Relaxed structures: Fm-3m CaSe(100) on Pm-3m SrZrO3(100)

5 cells of CaSe(100) on 5 of SrZrO3(100), with [03-1] along [012]; the film is strained by −1.1% and −1.1% in the plane and +0.6% along its normal. The learned potential PET-MAD placed the film on the substrate, for up to three pairs of terminations. DFT then relaxed up to 6 Å on each side of the interface, with the rest of the substrate held and the rest of the film rigid, and the same atoms of each slab alone.

The interface (35 Ca, 75 O, 35 Se, 25 Sr and 25 Zr atoms), relaxed in r2SCAN+rVV10:
195
Lattice="4.1398 8.2797 0 -8.2797 4.1398 0 0 0 53.76" pbc="T T F"
O -2.088 2.053 7.307
O -6.228 6.193 7.307
O -2.088 6.193 7.307
O 2.052 6.193 7.307
O -2.088 10.333 7.307
Sr -8.268 4.151 7.618
Sr -4.128 4.151 7.618
Sr 0.012 4.151 7.618
Sr -4.128 8.29 7.618
Sr 0.012 8.29 7.618
Zr -2.071 2.069 9.332
Zr -6.21 6.209 9.332
Zr -2.071 6.209 9.332
Zr 2.069 6.209 9.332
Zr -2.071 10.349 9.332
O -0.002 2.063 9.389
O -6.213 4.137 9.389
O -2.073 4.137 9.389
O 2.067 4.137 9.389
O -4.142 6.203 9.389
O -0.003 6.203 9.389
O -2.073 8.277 9.389
O 2.067 8.277 9.389
O -4.142 10.342 9.389
O -0.002 10.342 9.389
O -2.07 2.069 11.464
Sr -4.14 4.137 11.525
Sr 0 4.137 11.525
O -6.21 6.209 11.464
O -2.07 6.209 11.464
O 2.069 6.209 11.464
Sr -4.14 8.277 11.525
Sr 0 8.277 11.525
O -2.07 10.348 11.464
Sr -4.14 12.417 11.525
O -4.14 2.07 13.52
Zr -2.07 2.07 13.52
O 0 2.07 13.52
O -6.21 4.14 13.52
O -2.07 4.14 13.52
O 2.07 4.14 13.52
Zr -6.21 6.21 13.52
O -4.14 6.21 13.52
Zr -2.07 6.21 13.52
O 0 6.21 13.52
Zr 2.07 6.21 13.52
O -2.07 8.28 13.52
O 2.07 8.28 13.52
O -4.14 10.35 13.52
Zr -2.07 10.35 13.52
Sr 0 0 15.59
O -2.07 2.07 15.59
Sr -4.14 4.14 15.59
Sr 0 4.14 15.59
O -6.21 6.21 15.59
O -2.07 6.21 15.59
O 2.07 6.21 15.59
Sr -4.14 8.28 15.59
Sr 0 8.28 15.59
O -2.07 10.35 15.59
O -4.14 2.07 17.66
Zr -2.07 2.07 17.66
O 0 2.07 17.66
O -6.21 4.14 17.66
O -2.07 4.14 17.66
O 2.07 4.14 17.66
Zr -6.21 6.21 17.66
O -4.14 6.21 17.66
Zr -2.07 6.21 17.66
O 0 6.21 17.66
Zr 2.07 6.21 17.66
O -2.07 8.28 17.66
O 2.07 8.28 17.66
O -4.14 10.35 17.66
Zr -2.07 10.35 17.66
Sr 0 0 19.73
O -2.07 2.07 19.73
Sr -4.14 4.14 19.73
Sr 0 4.14 19.73
O -6.21 6.21 19.73
O -2.07 6.21 19.73
O 2.07 6.21 19.73
Sr -4.14 8.28 19.73
Sr 0 8.28 19.73
O -2.07 10.35 19.73
O 0.014 10.206 21.441
O -2.194 4.142 21.643
O -0.007 6.407 21.584
O -6.032 8.291 21.562
O -0.035 1.996 21.695
Zr -2.125 2.089 21.781
Zr -6.246 6.241 21.784
Zr -2.05 6.195 21.791
Zr 2.06 6.2 21.788
Zr -2.059 10.356 21.762
O -4.14 10.521 21.841
O -6.118 4.164 21.851
O -2.28 8.274 21.889
O -4.151 6.172 22.043
O 2.059 8.29 22.108
O -1.301 10.328 23.694
Sr -0.108 0.248 23.845
Sr -4.074 4.216 23.775
O 1.691 5.805 23.834
Sr 0.008 8.111 23.792
Sr -4.289 8.175 23.767
O -1.694 5.923 23.884
O -6.522 6.561 23.876
O -2.186 2.384 23.98
Sr -0.094 4.073 24.449
O -4.128 10.426 24.964
O -6.244 4.16 25.257
O -2.182 8.29 25.286
O -4.11 6.169 25.423
Zr -2.12 10.366 25.434
O 2.004 8.295 25.505
Zr 2.211 6.188 25.714
Zr -6.15 6.114 25.802
Zr -2.063 6.333 25.826
Zr -2.298 2.037 25.992
O 0.109 6.313 26.143
O -5.915 8.257 26.144
O -0.051 1.962 26.16
O -2.132 4.188 26.278
O -0.249 10.348 26.327
Se -4.462 10.811 28.263
Ca 0.096 1.319 28.533
Se -5.344 5.071 28.478
Ca 0.647 6.976 28.513
Se -2.155 7.433 28.531
Ca -5.042 8.023 28.462
Ca -2.392 4.455 28.629
Ca -1.32 10.381 28.612
Se -2.681 1.554 28.789
Se 0.43 4.165 28.84
Ca -5.346 5.032 31.54
Se 0.857 7.07 31.544
Se -4.907 7.917 31.539
Se -1.601 10.377 31.503
Ca -4.522 10.789 31.495
Se 0.068 1.229 31.582
Ca -2.814 1.661 31.65
Ca 0.459 4.157 31.626
Se -2.476 4.569 31.592
Ca -2.045 7.457 31.557
Ca 0.045 1.265 34.529
Se -2.853 1.679 34.529
Se 0.459 4.162 34.529
Ca -2.439 4.577 34.529
Se -5.337 4.99 34.529
Ca 0.873 7.06 34.529
Se -2.025 7.474 34.529
Ca -4.923 7.888 34.529
Ca -1.611 10.372 34.529
Se -4.509 10.786 34.529
Se 0.045 1.265 37.507
Ca -2.853 1.679 37.507
Ca 0.459 4.162 37.507
Se -2.439 4.577 37.507
Ca -5.337 4.99 37.507
Se 0.873 7.06 37.507
Ca -2.025 7.474 37.507
Se -4.923 7.888 37.507
Se -1.611 10.372 37.507
Ca -4.509 10.786 37.507
Ca 0.045 1.265 40.485
Se -2.853 1.679 40.485
Se 0.459 4.162 40.485
Ca -2.439 4.577 40.485
Se -5.337 4.99 40.485
Ca 0.873 7.06 40.485
Se -2.025 7.474 40.485
Ca -4.923 7.888 40.485
Ca -1.611 10.372 40.485
Se -4.509 10.786 40.485
Se 0.048 1.266 43.434
Se -2.436 4.578 43.434
Se 0.876 7.062 43.434
Se -4.92 7.89 43.434
Se -1.608 10.374 43.434
Ca -2.846 1.681 43.472
Ca 0.466 4.165 43.472
Ca -5.33 4.993 43.472
Ca -2.018 7.477 43.472
Ca -4.502 10.789 43.472
Ca 0.05 1.266 46.34
Ca -2.434 4.578 46.34
Ca 0.878 7.062 46.34
Ca -4.918 7.89 46.34
Ca -1.606 10.374 46.34
Se -2.848 1.681 46.458
Se 0.464 4.165 46.458
Se -5.332 4.992 46.458
Se -2.02 7.476 46.458
Se -4.504 10.788 46.458

The strained slab of Fm-3m CaSe(100) alone (35 Ca and 35 Se atoms), relaxed in r2SCAN+rVV10:
70
Lattice="4.1398 8.2797 0 -8.2797 4.1398 0 0 0 32" pbc="T T F"
Se -2.856 1.68 7.053
Se 0.456 4.164 7.053
Se -5.34 4.993 7.054
Se -2.029 7.476 7.058
Se -4.513 10.783 7.053
Ca 0.042 1.262 7.168
Ca -2.443 4.577 7.171
Ca 0.869 7.06 7.169
Ca -4.925 7.889 7.169
Ca -1.614 10.373 7.17
Ca -2.859 1.676 10.03
Ca 0.455 4.162 10.031
Ca -5.342 4.989 10.031
Ca -2.033 7.473 10.031
Ca -4.514 10.788 10.031
Se 0.039 1.267 10.072
Se -2.445 4.577 10.07
Se 0.865 7.06 10.072
Se -4.926 7.888 10.07
Se -1.617 10.371 10.072
Ca 0.038 1.264 13.019
Se -2.86 1.678 13.019
Se 0.452 4.162 13.019
Ca -2.446 4.576 13.019
Se -5.344 4.99 13.019
Ca 0.866 7.06 13.019
Se -2.032 7.474 13.019
Ca -4.93 7.888 13.019
Ca -1.618 10.372 13.019
Se -4.516 10.786 13.019
Se 0.038 1.264 15.997
Ca -2.86 1.678 15.997
Ca 0.452 4.162 15.997
Se -2.446 4.576 15.997
Ca -5.344 4.99 15.997
Se 0.866 7.06 15.997
Ca -2.032 7.474 15.997
Se -4.93 7.888 15.997
Se -1.618 10.372 15.997
Ca -4.516 10.786 15.997
Ca 0.038 1.264 18.975
Se -2.86 1.678 18.975
Se 0.452 4.162 18.975
Ca -2.446 4.576 18.975
Se -5.344 4.99 18.975
Ca 0.866 7.06 18.975
Se -2.032 7.474 18.975
Ca -4.93 7.888 18.975
Ca -1.618 10.372 18.975
Se -4.516 10.786 18.975
Se 0.041 1.266 21.924
Se -2.443 4.578 21.924
Se 0.868 7.062 21.924
Se -4.927 7.889 21.924
Se -1.615 10.373 21.924
Ca -2.854 1.681 21.962
Ca 0.458 4.165 21.962
Ca -5.338 4.993 21.962
Ca -2.026 7.477 21.962
Ca -4.509 10.789 21.962
Ca 0.042 1.266 24.829
Ca -2.441 4.578 24.829
Ca 0.87 7.062 24.829
Ca -4.925 7.89 24.829
Ca -1.613 10.374 24.829
Se -2.855 1.681 24.948
Se 0.457 4.164 24.948
Se -5.339 4.992 24.948
Se -2.027 7.476 24.948
Se -4.511 10.788 24.948

The interface (35 Ca, 75 O, 35 Se, 25 Sr and 25 Zr atoms), relaxed in r2SCAN+rVV10:
195
Lattice="4.1398 8.2797 0 -8.2797 4.1398 0 0 0 53.76" pbc="T T F"
Zr -2.072 2.065 7.402
O 0.002 2.064 7.415
O -6.204 4.136 7.415
O -2.064 4.136 7.415
Zr -6.212 6.205 7.402
O -4.138 6.204 7.415
Zr -2.072 6.205 7.402
O 0.002 6.204 7.415
Zr 2.068 6.205 7.402
O -6.204 8.276 7.415
O -2.064 8.276 7.415
O 2.075 8.276 7.415
O -4.138 10.344 7.415
Zr -2.072 10.345 7.402
O 0.002 10.344 7.415
Sr -4.148 4.134 9.236
Sr -0.008 4.134 9.236
Sr -4.148 8.274 9.236
Sr -0.008 8.274 9.236
Sr 4.132 8.274 9.236
O -2.065 2.068 9.355
O -6.205 6.208 9.355
O -2.065 6.208 9.355
O 2.075 6.208 9.355
O -2.065 10.348 9.355
O -4.136 2.07 11.442
Zr -2.069 2.069 11.447
O 0.004 2.07 11.442
O -6.196 4.139 11.444
O -2.056 4.139 11.444
Zr -6.209 6.209 11.447
O -4.136 6.21 11.442
Zr -2.069 6.209 11.447
O 0.004 6.21 11.442
Zr 2.071 6.209 11.447
O -6.196 8.279 11.444
O -2.056 8.279 11.444
O 2.084 8.279 11.444
O -4.136 10.35 11.442
Zr -2.069 10.349 11.447
Sr 0 0 13.493
O -2.07 2.07 13.493
Sr -4.14 4.14 13.493
Sr 0 4.14 13.493
O -6.21 6.21 13.493
O -2.07 6.21 13.493
O 2.07 6.21 13.493
Sr -4.14 8.28 13.493
Sr 0 8.28 13.493
O -2.07 10.35 13.493
O -4.14 2.07 15.563
Zr -2.07 2.07 15.563
O 0 2.07 15.563
O -6.21 4.14 15.563
O -2.07 4.14 15.563
O 2.07 4.14 15.563
Zr -6.21 6.21 15.563
O -4.14 6.21 15.563
Zr -2.07 6.21 15.563
O 0 6.21 15.563
Zr 2.07 6.21 15.563
O -2.07 8.28 15.563
O 2.07 8.28 15.563
O -4.14 10.35 15.563
Zr -2.07 10.35 15.563
Sr 0 0 17.633
O -2.07 2.07 17.633
Sr -4.14 4.14 17.633
Sr 0 4.14 17.633
O -6.21 6.21 17.633
O -2.07 6.21 17.633
O 2.07 6.21 17.633
Sr -4.14 8.28 17.633
Sr 0 8.28 17.633
O -2.07 10.35 17.633
O -4.14 2.07 19.703
Zr -2.07 2.07 19.703
O 0 2.07 19.703
O -6.21 4.14 19.703
O -2.07 4.14 19.703
O 2.07 4.14 19.703
Zr -6.21 6.21 19.703
O -4.14 6.21 19.703
Zr -2.07 6.21 19.703
O 0 6.21 19.703
Zr 2.07 6.21 19.703
O -2.07 8.28 19.703
O 2.07 8.28 19.703
O -4.14 10.35 19.703
Zr -2.07 10.35 19.703
Sr -0.002 0.017 21.621
O -1.726 6.176 21.624
Sr -4.299 4.069 21.716
Sr -0.097 4.104 21.682
Sr 0.027 8.169 21.686
Sr -4.223 8.417 21.703
O -1.892 1.899 21.82
O -6.429 6.056 21.81
O 2.252 6.353 21.826
O -2.212 10.591 21.81
O -4.156 5.952 23.382
O -2.379 8.308 23.411
O -1.891 4.14 23.534
Zr -2.129 6.24 23.596
O 0.026 6.453 23.612
O -4.145 2.08 23.652
O -6.068 8.289 23.663
Zr -2.102 2.103 23.931
Zr -6.166 6.245 23.923
Zr -2.06 10.304 23.948
Zr 2.039 6.194 23.973
O 0.049 2.091 24.239
O -6.234 4.111 24.228
O 2.126 8.324 24.272
O -4.162 10.443 24.273
O -2.082 6.281 25.549
Sr -0.329 4.261 25.603
Sr -4.067 4.359 25.567
Sr -0.045 7.993 25.632
Sr -3.943 8.264 25.6
Sr 0.022 0.083 25.657
O -2.289 2.716 25.939
O -5.468 6.382 25.897
O -1.837 9.614 25.897
O 1.445 5.918 25.961
Ca -2.413 3.056 28.316
Ca 1.029 5.699 28.34
Ca -5.036 6.472 28.327
Se 0.413 2.697 28.405
Se -5.385 3.653 28.439
Ca -1.641 9.105 28.368
Se -1.985 6.05 28.479
Se 1.347 8.52 28.462
Se -4.446 9.425 28.5
Ca -4.083 12.275 28.961
Se -2.418 3.147 31.427
Se 0.911 5.662 31.428
Ca -2.007 6.06 31.387
Se -4.931 6.474 31.42
Se -1.604 8.988 31.424
Ca 0.468 2.809 31.46
Ca -5.268 3.592 31.471
Ca 1.251 8.551 31.479
Ca -4.493 9.326 31.492
Se -4.079 12.279 31.629
Se 0.474 2.756 34.434
Ca -2.424 3.17 34.434
Se -5.322 3.584 34.434
Ca 0.888 5.654 34.434
Se -2.01 6.068 34.434
Ca -4.908 6.482 34.434
Se 1.302 8.552 34.434
Ca -1.596 8.966 34.434
Se -4.494 9.38 34.434
Ca -4.08 12.277 34.434
Ca 0.474 2.756 37.412
Se -2.424 3.17 37.412
Ca -5.322 3.584 37.412
Se 0.888 5.654 37.412
Ca -2.01 6.068 37.412
Se -4.908 6.482 37.412
Ca 1.302 8.552 37.412
Se -1.596 8.966 37.412
Ca -4.494 9.38 37.412
Se -4.08 12.277 37.412
Se 0.474 2.756 40.39
Ca -2.424 3.17 40.39
Se -5.322 3.584 40.39
Ca 0.888 5.654 40.39
Se -2.01 6.068 40.39
Ca -4.908 6.482 40.39
Se 1.302 8.552 40.39
Ca -1.596 8.966 40.39
Se -4.494 9.38 40.39
Ca -4.08 12.277 40.39
Se -2.422 3.171 43.339
Se 0.89 5.655 43.339
Se -4.905 6.483 43.339
Se -1.594 8.967 43.339
Se -4.077 12.279 43.339
Ca 0.48 2.759 43.377
Ca -5.316 3.587 43.377
Ca -2.004 6.071 43.377
Ca 1.308 8.554 43.377
Ca -4.488 9.382 43.377
Ca -2.42 3.172 46.244
Ca 0.892 5.656 46.244
Ca -4.904 6.484 46.244
Ca -1.592 8.967 46.244
Ca -4.075 12.279 46.244
Se 0.478 2.758 46.363
Se -5.317 3.586 46.363
Se -2.006 6.07 46.363
Se 1.306 8.554 46.363
Se -4.489 9.382 46.363
